Relaxed crystal structures

CdSiSb2 (I-42d), relaxed in r2SCAN+rVV10:
{"group": "I-42d", "cell": {"a": 6.318, "c": 11.984}, "sites": [["Cd", "4a", 0, 0, 0], ["Si", "4b", 0, 0, 0.5], ["Sb", "8d", 0.2788, 0.25, 0.125]]}

CdSiBi2 (I-42d), relaxed in r2SCAN+rVV10:
{"group": "I-42d", "cell": {"a": 6.551, "c": 12.334}, "sites": [["Cd", "4a", 0, 0, 0], ["Si", "4b", 0, 0, 0.5], ["Bi", "8d", 0.2749, 0.25, 0.125]]}

CdSiAs2 (I-42d), relaxed in r2SCAN+rVV10:
{"group": "I-42d", "cell": {"a": 5.898, "c": 10.887}, "sites": [["Cd", "4a", 0, 0, 0], ["Si", "4b", 0, 0, 0.5], ["As", "8d", 0.29, 0.25, 0.125]]}

HgSiSb2 (I-42d), relaxed in r2SCAN+rVV10:
{"group": "I-42d", "cell": {"a": 6.297, "c": 12.056}, "sites": [["Hg", "4a", 0, 0, 0], ["Si", "4b", 0, 0, 0.5], ["Sb", "8d", 0.2762, 0.25, 0.125]]}
